Relaxed surfaces of MgZrO3 (R-3)

Miller indices refer to the conventional cell with roughly a = 5.4 Å, c = 14.2 Å. A slab's termination, or an adsorbate's site, needn't be the most stable one. Unless it was free, the lattice is the bulk crystal's, which may come from another functional.

A (11-20) slab with H added as an adsorbate (HMg6O18Zr6, net moment 1 μB), relaxed in r2SCAN with the first 17 atoms held:
31
Lattice="5.626 0 0 0.5667 7.7327 0 0 0 22.4733" pbc="T T F"
O 0.187 2.025 6.386
O 2.358 6.927 6.596
O 3.815 4.631 6.654
Zr 4.282 6.459 7.216
Zr 1.501 1.066 7.333
Mg 4.287 2.807 7.34
Mg 1.967 4.953 7.496
O 3.668 0.786 7.818
O 2.171 3.028 8.174
O 5.917 5.764 8.27
O 3.246 5.935 8.984
O 0.839 0.766 9.215
O 4.983 3.079 9.291
Mg 4.466 1.038 9.785
Zr 1.385 2.733 10.02
Zr 4.808 5 9.953
Mg 1.727 6.694 10.189
O 1.192 4.657 10.722
O 5.401 6.997 10.812
O 2.874 1.713 10.901
O 3.913 4.796 11.692
O 0.266 2.185 11.984
H 5.383 1.437 12.378
O 2.618 6.956 12.352
Mg 1.975 4.951 12.65
Zr 4.688 6.609 12.66
Zr 2.352 1.472 12.934
Mg 4.721 3.549 13.059
O 4.131 0.692 13.467
O 2.783 3.302 13.5
O 5.787 5.173 13.491

A (11-20) slab with H added as an adsorbate (HMg6O18Zr6, net moment 1 μB), relaxed in r2SCAN with the first 17 atoms held:
31
Lattice="5.626 0 0 0.5667 7.7327 0 0 0 22.4733" pbc="T T F"
O 0.187 2.025 6.386
O 2.358 6.927 6.596
O 3.815 4.631 6.654
Zr 4.282 6.459 7.216
Zr 1.501 1.066 7.333
Mg 4.287 2.807 7.34
Mg 1.967 4.953 7.496
O 3.668 0.786 7.818
O 2.171 3.028 8.174
O 5.917 5.764 8.27
O 3.246 5.935 8.984
O 0.839 0.766 9.215
O 4.983 3.079 9.291
Mg 4.466 1.038 9.785
Zr 1.385 2.733 10.02
Zr 4.808 5 9.953
Mg 1.727 6.694 10.189
O 1.186 4.691 10.7
O 5.309 6.995 10.767
O 2.97 1.868 10.885
O 0.217 1.958 11.71
O 4.032 4.757 11.843
O 2.476 6.957 12.129
Mg 4.083 2.715 12.38
Mg 1.904 4.93 12.573
Zr 4.513 6.792 12.56
Zr 1.67 1.322 12.995
O 2.289 3.152 13.297
O 3.676 0.826 13.358
O 5.971 5.76 13.671
H 0.714 6.295 14.393

A (11-20) slab with H added as an adsorbate (HMg6O18Zr6, net moment 1 μB), relaxed in HSE06+D4 with the first 17 atoms held:
31
Lattice="5.626 0 0 0.5667 7.7327 0 0 0 22.4733" pbc="T T F"
O 0.187 2.025 6.386
O 2.358 6.927 6.596
O 3.815 4.631 6.654
Zr 4.282 6.459 7.216
Zr 1.501 1.066 7.333
Mg 4.287 2.807 7.34
Mg 1.967 4.953 7.496
O 3.668 0.786 7.818
O 2.171 3.028 8.174
O 5.917 5.764 8.27
O 3.246 5.935 8.984
O 0.839 0.766 9.215
O 4.983 3.079 9.291
Mg 4.466 1.038 9.785
Zr 1.385 2.733 10.02
Zr 4.808 5 9.953
Mg 1.727 6.694 10.189
O 1.178 4.684 10.687
O 5.305 6.987 10.762
O 2.964 1.866 10.873
O 0.226 1.969 11.695
O 4.038 4.76 11.826
O 2.483 6.949 12.113
Mg 4.09 2.715 12.352
Zr 4.508 6.784 12.541
Mg 1.892 4.923 12.554
Zr 1.689 1.324 12.957
O 3.675 0.816 13.321
O 2.294 3.146 13.265
O 5.964 5.759 13.644
H 0.706 6.298 14.358
